Relaxed point defects in Ca6GeO8 (Fm-3m)

Each is one defect in a periodic cell, named by the atoms that it adds and removes. Nearby atoms may have rearranged, and its site needn't be the most stable one. Unless it was free, the lattice is the bulk crystal's, which may come from another functional.

One interstitial Ge atom (Ca36Ge7O48, charge +4), loosely relaxed in r2SCAN:
91
Lattice="9.3997 -4.6998 4.6998 9.3997 4.6998 -4.6998 4.6998 9.3997 4.6998" pbc="T T T"
O 11.768 7.065 -2.367
Ca 4.714 2.382 -2.323
Ca 9.403 2.388 -2.316
Ca 14.091 2.381 -2.322
Ca 7.082 4.701 -2.316
Ca 11.72 4.701 -2.316
Ca 9.405 7.017 -2.319
Ca 11.728 9.389 -2.328
O 9.401 4.702 -1.952
O 1.902 -0.007 0.014
O 7.502 0.019 -0.01
O 11.275 0.02 -0.008
O 16.929 -0.005 0.015
Ca 2.328 2.325 0.008
Ca 16.477 2.324 0.01
Ca 7.083 2.387 -0.003
Ca 11.72 2.389 -0.002
O 4.712 2.811 -0.001
O 9.4 2.75 -0.002
O 14.091 2.815 -0.002
O 7.457 4.701 -0.004
Ge 9.403 4.7 -0.003
O 11.35 4.7 -0.003
Ge 14.372 4.702 -0.003
O 16.228 4.699 -0.003
O 9.401 6.648 -0.005
O 14.092 6.591 -0.006
Ca 7.082 7.014 -0.003
Ca 11.72 7.013 -0.003
O 11.302 9.384 0.004
Ca 11.781 11.776 0.011
O 14.109 12.2 0.013
O 9.396 0.019 1.87
O 4.713 4.698 1.886
O 9.4 4.699 1.947
O 14.091 4.699 1.882
O 9.409 9.385 1.897
O 18.796 9.407 2.106
Ca 9.403 -2.347 2.348
O 11.752 -2.348 2.347
Ca 7.076 0.012 2.321
Ca 11.727 0.014 2.32
Ca 4.702 2.351 2.347
Ca 9.4 2.385 2.312
Ca 14.102 2.35 2.346
O 16.437 2.365 2.333
Ca 7.083 4.701 2.31
Ca 11.72 4.7 2.308
Ca 4.714 7.021 2.315
Ca 9.403 7.014 2.309
Ca 14.091 7.019 2.317
O 16.453 7.05 2.348
Ca 18.802 7.048 2.344
Ca 7.081 9.388 2.32
Ca 11.752 9.4 2.347
O 11.738 11.737 2.333
O 16.466 11.736 2.334
O 7.036 2.337 2.361
O 11.767 2.336 2.361
Ca 16.477 4.688 2.373
O 7.038 7.065 2.36
O 11.766 7.063 2.361
Ca 16.423 9.414 2.373
O 4.692 0.004 2.807
O 14.113 0.002 2.811
O 18.808 4.683 2.824
O 14.095 9.417 2.797
O 9.408 -2.826 4.714
O 11.978 0.001 4.696
Ge 13.834 0 4.697
O 14.113 1.887 4.695
Ca 7.076 2.375 4.686
Ca 11.727 2.378 4.684
O 9.396 2.828 4.679
O 7.502 4.707 4.679
O 11.275 4.706 4.677
O 16.928 4.682 4.701
Ge 18.816 4.954 4.712
O 9.396 6.601 4.68
O 18.807 6.81 4.703
Ca 7.053 7.05 4.697
Ca 11.724 7.025 4.683
Ca 16.451 7.051 4.698
O 14.096 7.289 4.691
Ge 14.087 9.145 4.682
Ge 9.387 4.716 4.95
O 11.751 2.351 7.046
Ca 11.752 4.7 7.046
O 11.754 7.049 7.048
O 14.108 4.694 7.286
Ge 14.117 4.686 9.142

One interstitial Ge atom (Ca36Ge7O48, charge +2), loosely relaxed in r2SCAN:
91
Lattice="9.3997 -4.6998 4.6998 9.3997 4.6998 -4.6998 4.6998 9.3997 4.6998" pbc="T T T"
Ca 11.776 4.683 -2.36
O 11.738 7.041 -2.383
O 9.399 4.696 -2.025
Ge 9.308 4.601 -0.102
Ca 2.319 2.306 -0.011
Ca 7.035 2.336 -0.011
Ca 11.774 2.34 -0.021
Ca 16.43 2.341 -0.014
O 9.397 2.682 -0.008
O 14.116 2.683 -0.018
O 4.697 2.793 -0.017
O 7.393 4.699 -0.004
O 12.215 4.663 -0.038
Ge 14.121 4.677 -0.024
O 16.071 4.679 -0.024
O 14.097 6.658 -0.024
Ca 11.713 7.007 -0.02
O 9.374 7.51 -0.029
O 11.373 9.4 -0.011
O 14.089 12.186 -0.002
O 9.387 -0.003 1.868
O 4.695 4.682 1.868
O 14.098 4.677 1.952
O 9.393 9.401 1.97
O 18.778 9.389 1.963
Ca 7.029 -0.011 2.333
Ca 11.716 -0.008 2.303
Ca 16.437 -0.006 2.339
O 7.031 2.332 2.33
O 11.738 2.32 2.338
O 16.433 2.335 2.33
Ca 14.088 2.361 2.33
Ca 18.782 2.371 2.34
Ca 11.709 4.681 2.303
Ca 16.443 4.691 2.33
O 7.019 7.041 2.335
Ca 9.381 7.008 2.306
O 11.733 7.034 2.33
Ca 14.079 6.992 2.293
O 16.428 7.043 2.343
Ca 18.779 7.037 2.333
Ca 7.081 9.379 2.305
Ca 11.727 9.381 2.319
Ca 16.438 9.387 2.328
Ca 9.396 11.73 2.332
O 11.737 11.74 2.335
Ca 14.094 11.734 2.332
O 16.437 11.732 2.33
Ca 4.69 2.331 2.359
Ca 9.379 2.34 2.366
Ca 7.038 4.685 2.369
Ca 21.102 4.688 2.374
O 4.716 -0.016 2.685
O 18.788 4.715 2.71
O 14.097 -0.015 2.788
O 9.361 4.669 2.801
O 14.084 9.407 2.789
O 9.39 -2.829 4.694
O 11.967 -0.021 4.677
Ge 13.821 -0.017 4.68
O 14.097 1.867 4.681
Ca 7.039 2.335 4.689
Ca 11.698 2.373 4.683
Ca 16.442 2.37 4.68
O 9.378 2.707 4.708
O 7.384 4.688 4.709
Ge 9.367 4.685 4.709
O 11.351 4.684 4.692
O 16.81 4.712 4.686
Ge 18.79 4.715 4.684
O 9.378 6.664 4.69
O 18.794 6.676 4.694
Ca 7.058 7.027 4.687
Ca 11.694 6.999 4.67
Ca 16.462 7.01 4.674
Ca 21.131 7.032 4.689
O 14.083 7.28 4.677
Ge 14.08 9.131 4.67
O 6.575 9.38 4.7
O 12.196 9.408 4.679
O 15.973 9.402 4.681
O 21.602 9.383 4.707
O 11.751 2.34 7.037
Ca 14.088 2.309 7.01
Ca 11.698 4.686 7.011
Ca 9.392 7.04 7.035
O 11.757 7.033 7.031
Ca 14.083 7.028 7.023
O 16.432 7.044 7.041
O 14.088 4.677 7.275
Ge 14.087 4.675 9.129

One interstitial Ge atom (Ca36Ge7O48, charge +5, atomic moments summing to 0.8 μB), loosely relaxed in r2SCAN:
91
Lattice="9.3997 -4.6998 4.6998 9.3997 4.6998 -4.6998 4.6998 9.3997 4.6998" pbc="T T T"
O 11.764 7.064 -2.366
Ca 4.711 2.385 -2.321
Ca 9.403 2.378 -2.325
Ca 14.094 2.382 -2.317
Ca 7.069 4.703 -2.325
Ca 11.737 4.703 -2.325
Ca 9.405 7.028 -2.331
Ca 11.733 9.393 -2.33
O 9.404 4.702 -1.951
O 1.894 -0.009 0.016
O 7.511 0.02 -0.013
O 11.273 0.021 -0.01
O 16.932 -0.007 0.017
Ca 2.334 2.329 0.005
Ca 16.476 2.325 0.008
Ca 7.068 2.378 0
Ca 11.735 2.378 -0.002
O 4.714 2.812 0
O 9.401 2.752 -0.001
O 14.091 2.815 -0.001
O 7.45 4.701 -0.004
Ge 9.402 4.701 -0.003
O 11.355 4.7 -0.002
Ge 14.368 4.7 -0.003
O 16.224 4.699 -0.003
O 9.405 6.649 -0.005
O 14.09 6.589 -0.007
Ca 7.07 7.023 -0.004
Ca 11.737 7.023 -0.005
O 11.294 9.381 0.007
Ca 11.777 11.775 0.009
O 14.111 12.207 0.015
O 9.392 0.019 1.867
O 4.714 4.697 1.885
O 9.401 4.698 1.945
O 14.091 4.699 1.882
O 9.411 9.382 1.891
O 18.794 9.408 2.108
Ca 7.071 0.009 2.323
Ca 11.728 0.011 2.32
Ca 4.701 2.35 2.347
Ca 9.398 2.373 2.324
Ca 14.101 2.351 2.347
O 16.442 2.364 2.335
Ca 7.069 4.699 2.318
Ca 11.736 4.699 2.319
Ca 4.711 7.019 2.311
Ca 9.402 7.023 2.318
Ca 14.093 7.016 2.315
O 16.453 7.051 2.348
Ca 18.802 7.05 2.347
Ca 7.079 9.388 2.32
Ca 11.752 9.4 2.347
O 11.741 11.738 2.336
O 16.463 11.739 2.333
O 7.039 2.338 2.36
O 11.761 2.338 2.359
Ca 16.476 4.691 2.372
O 7.041 7.062 2.36
O 11.763 7.063 2.358
Ca 16.425 9.413 2.373
O 4.691 0.004 2.809
O 14.113 0.003 2.811
O 18.811 4.682 2.826
O 14.093 9.419 2.803
O 9.412 -2.827 4.714
O 11.98 0.002 4.696
Ge 13.837 0.001 4.697
O 14.113 1.886 4.694
Ca 7.071 2.372 4.69
Ca 11.728 2.376 4.686
O 9.392 2.828 4.679
O 7.511 4.71 4.677
O 11.272 4.708 4.676
O 16.932 4.68 4.703
Ge 18.813 4.958 4.709
O 9.393 6.593 4.679
O 18.808 6.812 4.705
Ca 11.727 7.026 4.685
Ca 7.052 7.05 4.697
Ca 16.451 7.051 4.697
O 14.095 7.289 4.688
Ge 14.092 9.144 4.685
Ge 9.391 4.71 4.954
O 11.751 2.352 7.047
Ca 11.752 4.701 7.046
O 11.754 7.05 7.046
O 16.451 7.05 7.046
Ca 14.102 7.051 7.046
O 14.109 4.693 7.285
Ge 14.113 4.69 9.139

One interstitial Ge atom (Ca36Ge7O48, charge +3, atomic moments summing to 0.8 μB), loosely relaxed in r2SCAN:
91
Lattice="9.3997 -4.6998 4.6998 9.3997 4.6998 -4.6998 4.6998 9.3997 4.6998" pbc="T T T"
O 7.051 2.353 -2.352
Ca 11.788 4.688 -2.368
O 11.743 7.044 -2.386
O 9.425 4.725 -1.953
Ge 9.271 4.568 -0.131
Ca 2.315 2.306 -0.012
Ca 7.02 2.32 -0.002
Ca 11.788 2.331 -0.016
Ca 16.423 2.348 -0.015
O 9.423 2.747 0.021
O 14.093 2.714 -0.018
O 4.707 2.797 -0.019
O 7.45 4.724 0.021
O 12.104 4.676 -0.026
Ge 14.112 4.683 -0.019
O 16.07 4.681 -0.023
O 14.085 6.644 -0.023
Ca 11.739 7.033 -0.018
Ca 16.435 7.03 -0.011
O 9.384 7.405 -0.021
O 11.359 9.389 -0.009
O 14.086 12.194 0.007
O 9.386 -0.005 1.864
O 4.695 4.681 1.864
O 14.086 4.68 1.937
O 9.396 9.39 1.954
O 18.778 9.387 1.962
Ca 7.025 -0.013 2.341
Ca 11.716 -0.01 2.3
Ca 16.421 0.003 2.321
O 7.032 2.331 2.327
O 11.744 2.316 2.342
O 16.433 2.333 2.33
Ca 14.088 2.359 2.334
Ca 18.788 2.386 2.329
Ca 11.736 4.684 2.33
Ca 16.438 4.692 2.323
O 7.017 7.044 2.34
Ca 9.385 7.035 2.333
O 11.741 7.043 2.338
Ca 14.085 6.996 2.296
O 16.431 7.041 2.342
Ca 18.78 7.035 2.33
Ca 7.076 9.381 2.304
Ca 11.731 9.383 2.323
Ca 16.448 9.384 2.325
Ca 14.102 11.72 2.318
O 16.431 11.733 2.329
Ca 4.689 2.336 2.356
Ca 9.385 2.329 2.382
Ca 7.03 4.689 2.384
Ca 21.103 4.688 2.368
O 4.694 -0.014 2.714
O 9.374 4.679 2.694
O 18.789 4.694 2.732
O 14.108 -0.017 2.794
O 14.086 9.416 2.796
O 9.384 -2.834 4.692
O 11.957 -0.022 4.674
Ge 13.805 -0.017 4.681
O 14.096 1.863 4.68
Ca 11.698 2.369 4.684
Ca 16.432 2.384 4.685
O 9.376 2.731 4.687
O 7.412 4.689 4.687
Ge 9.374 4.689 4.702
O 11.334 4.686 4.679
O 16.838 4.688 4.684
Ge 18.797 4.707 4.687
O 9.379 6.649 4.68
O 18.796 6.673 4.692
Ca 7.056 7.034 4.686
Ca 11.697 7.003 4.675
Ca 16.468 6.998 4.675
Ca 21.127 7.031 4.688
O 14.083 7.267 4.675
Ge 14.086 9.111 4.674
O 6.568 9.381 4.697
O 12.204 9.416 4.68
O 15.971 9.397 4.678
O 21.604 9.383 4.714
O 11.748 2.339 7.037
Ca 14.087 2.308 7.007
Ca 11.693 4.686 7.006
Ca 9.388 7.035 7.031
O 11.75 7.034 7.032
Ca 14.083 7.028 7.023
O 16.436 7.041 7.04
Ca 18.796 7.027 7.026
O 14.083 4.674 7.263
Ge 14.085 4.678 9.109

O in place of one Ca atom (Ca35Ge6O49, charge -2), loosely relaxed in r2SCAN:
90
Lattice="9.3997 -4.6998 4.6998 9.3997 4.6998 -4.6998 4.6998 9.3997 4.6998" pbc="T T T"
O 9.402 4.541 -2.795
O 7.063 2.338 -2.318
O 11.755 2.333 -2.322
Ca 4.695 2.371 -2.293
Ca 14.111 2.37 -2.297
Ca 7.144 4.763 -2.321
Ca 11.656 4.769 -2.321
O 11.907 7.022 -2.324
Ca 7.154 7.041 -0.053
Ca 11.639 7.038 -0.06
O 7.432 -0.007 0.013
Ge 9.404 -0.002 0.002
O 11.373 -0.008 0.01
O 9.403 1.968 0.005
Ca 7.043 2.349 0.012
Ca 11.758 2.352 0.018
O 4.702 2.734 0.022
O 14.1 2.732 0.015
Ge 4.707 4.697 0.025
O 6.7 4.685 0.027
O 12.107 4.687 0.022
Ge 14.098 4.701 0.021
O 16.046 4.715 0.007
O 14.092 6.667 0.02
Ca 16.45 7.034 0.033
O 11.384 9.403 0.046
Ca 11.729 11.704 0.022
O 14.106 11.984 -0.015
Ge 14.101 13.902 0.031
Ca 16.586 2.391 0.108
Ge 9.394 9.407 0.057
O 9.396 7.506 0.169
O 9.402 0 1.947
O 4.712 4.687 1.983
O 14.093 4.694 1.981
O 18.806 9.418 1.997
O 9.398 9.443 2.06
Ca 16.627 4.582 2.323
Ca 20.967 4.58 2.318
Ca 4.692 6.981 2.339
Ca 14.11 7.004 2.337
O 7.063 -2.349 2.362
O 11.731 -2.344 2.368
Ca 7.053 -0.011 2.387
Ca 11.757 -0.014 2.384
Ca 4.71 2.35 2.369
O 7.083 2.341 2.375
Ca 9.407 2.344 2.369
O 11.728 2.345 2.374
Ca 14.096 2.348 2.372
O 16.297 2.325 2.377
Ca 7.055 4.701 2.358
Ca 11.753 4.703 2.357
O 7.057 7.035 2.382
O 11.749 7.039 2.376
O 16.461 7.047 2.361
Ca 9.396 7.074 2.402
Ca 18.806 7.094 2.411
Ca 7.045 9.399 2.383
Ca 11.746 9.386 2.355
Ca 16.456 9.391 2.369
Ca 14.099 11.691 2.359
O 4.697 -0.011 2.749
O 14.106 9.374 2.745
O 14.108 -0.004 2.762
O 9.407 4.699 2.762
O 18.796 4.876 2.882
O 9.401 -2.869 4.409
O 12.156 0.018 4.708
O 14.114 1.967 4.724
Ca 11.763 2.338 4.739
O 9.408 2.733 4.729
O 7.44 4.689 4.723
Ge 9.41 4.694 4.729
O 11.379 4.698 4.726
O 9.408 6.662 4.74
Ca 7.07 7.03 4.731
Ca 11.742 7.048 4.714
Ca 16.468 7.018 4.706
O 14.098 7.42 4.673
O 6.654 9.344 4.714
O 21.551 9.343 4.712
Ca 11.62 -2.31 4.801
O 16.806 4.713 4.751
O 18.796 6.742 4.795
O 9.402 -1.566 5.17
Ca 14.107 7.066 6.953
O 11.739 2.343 7.066
Ca 11.762 4.703 7.097
O 14.098 4.632 7.466

O in place of one Ca atom (Ca35Ge6O49, charge -4), loosely relaxed in r2SCAN:
90
Lattice="9.3997 -4.6998 4.6998 9.3997 4.6998 -4.6998 4.6998 9.3997 4.6998" pbc="T T T"
O 9.393 4.48 -2.792
Ca 7.137 4.752 -2.381
Ca 11.639 4.772 -2.377
O 7.071 2.308 -2.294
Ca 14.13 2.359 -2.262
O 11.821 7.042 -2.343
Ca 4.667 2.369 -2.222
Ca 7.138 7.079 -0.054
Ca 11.641 7.072 -0.072
O 7.437 -0.023 0.024
O 9.412 1.949 0.014
Ca 7.074 2.364 0.015
Ca 11.742 2.356 0.009
O 4.769 2.746 0.03
O 14.046 2.743 0.005
Ge 4.739 4.692 0.005
O 6.752 4.7 -0.001
O 12.067 4.702 -0.007
Ge 14.064 4.698 -0.001
O 15.961 4.73 -0.036
O 14.063 6.686 0.001
Ca 16.448 7.011 0.019
Ca 11.692 11.657 0.021
O 14.096 11.946 -0.033
Ge 14.084 13.879 -0.004
Ca 16.911 2.537 0.129
O 11.38 9.384 0.149
O 9.395 7.491 0.219
Ge 9.387 9.4 0.219
O 9.414 -0.037 1.92
O 4.765 4.669 1.954
O 14.043 4.69 1.952
O 18.807 9.429 2.002
Ca 16.931 4.563 2.15
Ca 20.681 4.57 2.155
O 9.398 9.429 2.153
Ca 4.649 2.371 2.324
Ca 14.158 2.372 2.326
Ca 7.073 4.681 2.334
Ca 11.741 4.69 2.339
Ca 4.668 6.922 2.327
Ca 14.133 6.955 2.338
O 16.477 7.038 2.343
Ca 14.091 11.671 2.344
O 7.075 -2.348 2.357
O 11.702 -2.343 2.396
Ca 7.049 -0.023 2.384
Ca 11.787 -0.035 2.367
O 7.087 2.322 2.374
Ca 9.417 2.29 2.407
O 11.739 2.332 2.366
O 16.377 2.344 2.354
O 7.071 6.992 2.389
O 11.755 7.02 2.39
Ca 9.393 7.052 2.425
Ca 18.809 7.135 2.427
Ca 6.994 9.38 2.442
Ca 11.762 9.37 2.399
Ca 16.459 9.376 2.371
O 16.454 11.707 2.377
O 4.662 -0.004 2.71
O 14.145 0.005 2.735
O 9.411 4.682 2.748
O 14.116 9.347 2.748
O 18.804 5.017 3.146
O 9.391 -3.148 4.379
O 12.232 0.032 4.667
O 14.145 1.964 4.692
Ca 11.786 2.329 4.734
O 9.414 2.776 4.733
O 7.436 4.672 4.719
Ge 9.418 4.691 4.729
O 11.382 4.697 4.718
O 9.416 6.649 4.748
Ca 7.06 6.997 4.728
Ca 11.76 7.025 4.719
Ca 16.489 6.975 4.713
O 14.107 7.393 4.667
O 6.674 9.248 4.712
O 21.515 9.242 4.689
Ge 14.118 9.367 4.705
O 16.082 9.378 4.699
Ca 11.255 -2.141 4.836
O 16.821 4.707 4.855
O 18.783 6.877 4.914
O 9.377 -0.622 5.319
O 11.704 2.302 7.043
Ca 14.108 6.97 6.96
Ca 11.788 4.682 7.121
O 14.083 4.484 7.222

O in place of one Ca atom (Ca35Ge6O49, charge -1, atomic moments summing to 0.9 μB), loosely relaxed in r2SCAN:
90
Lattice="9.3997 -4.6998 4.6998 9.3997 4.6998 -4.6998 4.6998 9.3997 4.6998" pbc="T T T"
O 9.402 4.515 -2.826
O 11.885 7.016 -2.352
O 7.071 2.337 -2.33
Ca 4.713 2.369 -2.315
Ca 14.091 2.367 -2.318
Ca 7.154 4.754 -2.311
Ca 11.647 4.762 -2.31
Ca 7.162 7.041 -0.068
Ca 11.639 7.041 -0.064
O 9.404 1.945 0.017
Ca 7.047 2.337 0.012
Ca 11.758 2.341 0.018
O 4.713 2.714 0.016
O 14.092 2.712 0.008
Ge 4.722 4.692 0.011
O 6.701 4.681 0.023
O 12.105 4.681 0.018
Ge 14.083 4.7 0.014
O 16.034 4.699 -0.009
O 14.083 6.66 0.017
Ca 16.448 7.025 0.025
O 11.383 9.403 0.045
Ca 11.714 11.684 0.018
O 14.107 11.915 -0.032
Ge 14.101 13.771 0.023
Ca 2.358 2.37 0.085
Ca 16.45 2.376 0.089
Ge 9.392 9.39 0.053
O 9.396 7.493 0.16
O 9.403 -0.031 1.972
O 4.706 4.681 1.966
O 14.1 4.682 1.97
O 18.805 9.413 1.994
O 9.399 9.438 2.054
O 16.316 2.315 2.347
Ca 16.606 4.584 2.322
Ca 20.983 4.581 2.318
Ca 4.7 6.968 2.308
Ca 14.106 6.997 2.343
O 7.064 -2.369 2.378
O 11.73 -2.362 2.387
Ca 7.044 -0.015 2.372
Ca 11.767 -0.019 2.368
O 7.077 2.334 2.369
Ca 9.404 2.327 2.375
O 11.729 2.333 2.368
Ca 14.085 2.348 2.382
Ca 4.718 2.35 2.383
Ca 7.057 4.69 2.354
Ca 11.753 4.692 2.352
O 7.052 7.039 2.378
O 11.751 7.027 2.369
O 16.458 7.027 2.358
Ca 9.407 7.058 2.393
Ca 18.801 7.084 2.405
Ca 7.064 9.39 2.358
Ca 11.748 9.368 2.355
Ca 16.456 9.372 2.37
Ca 14.098 11.653 2.378
O 16.442 11.732 2.365
O 4.682 -0.014 2.74
O 14.125 -0.01 2.75
O 9.407 4.687 2.762
O 14.108 9.355 2.756
O 18.796 4.855 2.881
O 9.403 -2.289 4.604
O 12.169 0.001 4.693
O 14.121 1.963 4.714
Ca 11.755 2.323 4.722
O 9.408 2.721 4.731
O 7.443 4.68 4.722
Ge 9.41 4.682 4.723
O 11.381 4.686 4.725
O 16.797 4.711 4.748
O 9.411 6.657 4.734
Ca 7.089 7.005 4.725
Ca 11.742 7.037 4.705
Ca 16.467 7.014 4.702
O 14.097 7.395 4.699
O 6.594 9.374 4.701
O 12.135 9.378 4.718
Ge 14.103 9.376 4.712
O 16.067 9.378 4.716
O 21.61 9.379 4.7
O 18.794 6.733 4.783
O 9.4 -1.158 5.355
Ca 14.105 7.029 6.957
O 11.753 2.34 7.065
Ca 11.741 4.69 7.076
O 14.099 4.693 7.528

O in place of one Ca atom (Ca35Ge6O49, charge +1, atomic moments summing to 0.9 μB), loosely relaxed in r2SCAN:
90
Lattice="9.3997 -4.6998 4.6998 9.3997 4.6998 -4.6998 4.6998 9.3997 4.6998" pbc="T T T"
O 9.398 4.521 -2.831
O 11.895 7.05 -2.353
Ca 4.718 2.401 -2.294
Ca 14.089 2.356 -2.317
Ca 7.163 4.746 -2.309
Ca 11.648 4.742 -2.308
O 1.873 0.009 0.003
O 16.91 -0.001 0.003
O 9.405 1.942 0.004
Ca 7.06 2.328 0.016
Ca 11.748 2.332 0.014
O 4.723 2.721 0.011
O 14.081 2.714 0.012
Ge 4.739 4.695 0.003
O 6.702 4.679 0.019
O 12.103 4.68 0.019
Ge 14.068 4.696 0.001
O 16.02 4.686 0.01
O 14.077 6.658 0.017
Ca 7.162 7.007 -0.049
Ca 11.649 7.007 -0.045
Ca 16.449 7.019 0.016
O 11.273 9.395 -0.013
Ca 11.719 11.707 0.009
O 14.094 11.905 -0.042
Ge 14.093 13.752 0.025
Ca 2.406 2.356 0.069
Ca 16.396 2.357 0.065
O 9.398 7.528 0.177
Ge 9.394 9.372 0.343
O 18.791 3.32 1.379
O 18.804 4.681 1.639
O 9.406 -0.015 1.96
O 4.723 4.687 1.976
O 14.082 4.685 1.982
O 18.807 9.37 2.012
O 9.394 9.439 2.19
Ca 9.399 -2.311 2.313
O 16.316 2.349 2.348
Ca 2.405 4.628 2.341
Ca 16.398 4.632 2.338
Ca 4.718 6.992 2.297
Ca 14.088 7.014 2.342
Ca 18.798 7.086 2.311
O 11.756 11.724 2.343
O 7.077 -2.372 2.399
O 11.736 -2.375 2.385
Ca 7.049 -0.019 2.378
Ca 11.747 -0.013 2.378
Ca 4.746 2.323 2.375
O 7.074 2.327 2.369
Ca 9.402 2.341 2.357
O 11.73 2.325 2.372
Ca 14.06 2.329 2.37
Ca 7.06 4.681 2.37
Ca 11.748 4.683 2.366
Ca 9.408 7.015 2.445
O 11.743 7.038 2.366
O 16.477 6.998 2.369
O 7.057 7.054 2.372
Ca 7.019 9.387 2.39
Ca 11.784 9.365 2.401
Ca 16.458 9.374 2.371
Ca 14.108 11.652 2.382
O 16.442 11.73 2.358
O 4.677 -0.019 2.739
O 14.128 -0.01 2.737
O 9.405 4.694 2.756
O 14.111 9.345 2.757
O 9.404 -1.669 4.721
O 12.187 -0.011 4.709
O 14.129 1.962 4.709
Ca 11.747 2.32 4.71
O 9.406 2.737 4.713
O 7.443 4.679 4.728
Ge 9.411 4.677 4.719
O 11.38 4.68 4.729
O 16.911 4.696 4.697
O 18.792 6.563 4.678
Ca 7.083 6.996 4.731
Ca 11.759 7.027 4.722
Ca 16.442 7.039 4.703
O 14.108 7.384 4.727
O 12.143 9.369 4.718
Ge 14.111 9.377 4.72
O 16.08 9.368 4.718
O 9.411 6.641 4.753
O 11.735 2.312 7.071
Ca 11.742 4.694 7.058
O 14.092 4.721 7.535

O in place of one Ge atom (Ca36Ge5O49, charge -2, atomic moments summing to 1.7 μB), loosely relaxed in r2SCAN:
90
Lattice="9.3997 -4.6998 4.6998 9.3997 4.6998 -4.6998 4.6998 9.3997 4.6998" pbc="T T T"
O 11.734 7.039 -2.353
Ca 11.703 4.696 -2.3
O 9.403 4.693 -2.106
O 1.431 -0.007 0.007
O 2.871 -0.001 0
O 9.385 1.949 0.006
Ca 11.717 2.349 -0.007
Ca 16.432 2.282 -0.005
Ca 7.049 2.368 -0.015
O 4.689 2.738 -0.004
O 14.058 2.757 0.002
O 6.647 4.699 0.005
O 12.123 4.708 0.018
Ge 14.086 4.702 0.005
O 16.034 4.709 0.005
O 14.072 6.685 0.003
Ca 11.706 7.048 -0.004
Ca 16.429 7.042 -0.004
O 9.376 7.442 0.013
O 11.347 9.391 -0.002
O 14.101 11.501 0.003
O 9.382 0.002 1.95
O 18.76 9.393 1.941
O 4.677 4.684 1.951
O 14.083 4.701 1.985
O 9.387 9.401 1.958
Ca 16.44 -0.005 2.286
Ca 4.671 2.322 2.322
O 7.032 2.348 2.348
Ca 14.09 2.319 2.324
Ca 18.776 2.321 2.33
O 11.727 2.353 2.344
Ca 7.005 4.704 2.349
Ca 16.461 4.685 2.326
Ca 14.076 7.042 2.346
O 16.425 7.051 2.346
Ca 11.749 9.413 2.327
Ca 16.418 9.403 2.345
Ca 14.078 11.776 2.316
O 16.438 11.751 2.345
Ca 7.047 -0.011 2.364
Ca 11.717 -0.003 2.361
Ca 9.377 2.348 2.355
O 16.425 2.355 2.354
Ca 11.729 4.703 2.353
Ca 21.136 4.707 2.367
O 11.73 7.049 2.351
O 7.034 7.053 2.355
Ca 9.37 7.075 2.374
Ca 18.79 7.071 2.378
O 11.733 11.739 2.359
Ca 18.785 11.742 2.352
O 4.685 -0.001 2.749
O 14.063 -0.006 2.74
O 9.373 4.693 2.713
O 18.788 4.707 2.741
O 14.085 9.39 2.75
Ca 11.704 -2.296 4.701
O 9.391 -2.11 4.701
O 12.117 0.014 4.706
Ge 14.087 -0.002 4.691
O 14.089 1.955 4.689
Ca 16.437 2.329 4.689
Ca 11.76 2.368 4.71
O 9.384 2.711 4.695
O 7.427 4.677 4.688
Ge 9.39 4.692 4.696
O 11.337 4.691 4.687
O 16.817 4.69 4.683
Ge 18.787 4.702 4.698
O 9.386 6.648 4.696
O 18.762 6.654 4.703
Ca 7.001 6.995 4.698
Ca 11.746 7.032 4.708
Ca 16.417 7.036 4.699
Ca 21.14 7.108 4.702
O 14.081 7.447 4.693
O 12.095 9.397 4.698
Ge 14.078 9.398 4.7
O 16.071 9.395 4.699
O 20.98 9.403 4.693
O 14.09 4.694 6.802
O 11.727 2.343 7.04
Ca 16.402 4.696 6.994
Ca 18.787 7.048 7.048
O 11.725 7.062 7.034
Ca 14.078 2.366 7.078
Ca 11.734 4.703 7.115
Ca 14.075 7.016 7.079
O 16.431 7.043 7.052
